Relaxed structures: Pt3Ge

In Pt3Ge, every Pt atom was replaced by Ni or Ag. Each began in the structure of Pt3Ge, and the atoms and the lattice relaxed within its symmetry.

Pt3Ge (Imma), unstable to distortion according to a learned potential, relaxed in r2SCAN:
{"group": "Imma", "cell": {"a": 5.632, "b": 8.021, "c": 5.436}, "sites": [["Ge", "4e", 0, 0.25, 0.5338], ["Pt", "4e", 0, 0.25, 0.0878], ["Pt", "8g", 0.25, 0.0347, 0.75]]}

Pt3Ge (Imma), unstable to distortion according to a learned potential, relaxed in PBEsol:
{"group": "Imma", "cell": {"a": 5.589, "b": 7.94, "c": 5.433}, "sites": [["Ge", "4e", 0, 0.25, 0.5269], ["Pt", "4e", 0, 0.25, 0.0786], ["Pt", "8g", 0.25, 0.0325, 0.75]]}

Pt3Ge (Imma), unstable to distortion according to a learned potential, relaxed in HSE06:
{"group": "Imma", "cell": {"a": 5.618, "b": 7.955, "c": 5.435}, "sites": [["Ge", "4e", 0, 0.25, 0.5292], ["Pt", "4e", 0, 0.25, 0.084], ["Pt", "8g", 0.25, 0.0349, 0.75]]}

Ag3Ge (Pm-3m), relaxed in r2SCAN:
{"group": "Pm-3m", "cell": {"a": 4.11}, "sites": [["Ag", "3d", 0, 0, 0.5], ["Ge", "1b", 0.5, 0.5, 0.5]]}

Ag3Ge (Pm-3m), relaxed in PBEsol:
{"group": "Pm-3m", "cell": {"a": 4.065}, "sites": [["Ag", "3d", 0, 0, 0.5], ["Ge", "1b", 0.5, 0.5, 0.5]]}

Ag3Ge (Pm-3m), relaxed in HSE06:
{"group": "Pm-3m", "cell": {"a": 4.131}, "sites": [["Ag", "3d", 0, 0, 0.5], ["Ge", "1b", 0.5, 0.5, 0.5]]}

Ni3Ge (Imma), held on the lattice of Pt3Ge, relaxed in r2SCAN:
{"group": "Imma", "cell": {"a": 5.632, "b": 8.021, "c": 5.435}, "sites": [["Ge", "4e", 0, 0.25, 0.5219], ["Ni", "4e", 0, 0.25, 0.0649], ["Ni", "8g", 0.25, 0.037, 0.75]]}

Ni3Ge (Imma), held on the lattice of Pt3Ge, relaxed in PBEsol:
{"group": "Imma", "cell": {"a": 5.589, "b": 7.94, "c": 5.433}, "sites": [["Ge", "4e", 0, 0.25, 0.5178], ["Ni", "4e", 0, 0.25, 0.0548], ["Ni", "8g", 0.25, 0.0291, 0.75]]}

Ni3Ge (Imma), held on the lattice of Pt3Ge, relaxed in HSE06:
{"group": "Imma", "cell": {"a": 5.62, "b": 7.953, "c": 5.435}, "sites": [["Ge", "4e", 0, 0.25, 0.5217], ["Ni", "4e", 0, 0.25, 0.0818], ["Ni", "8g", 0.25, 0.0472, 0.75]]}
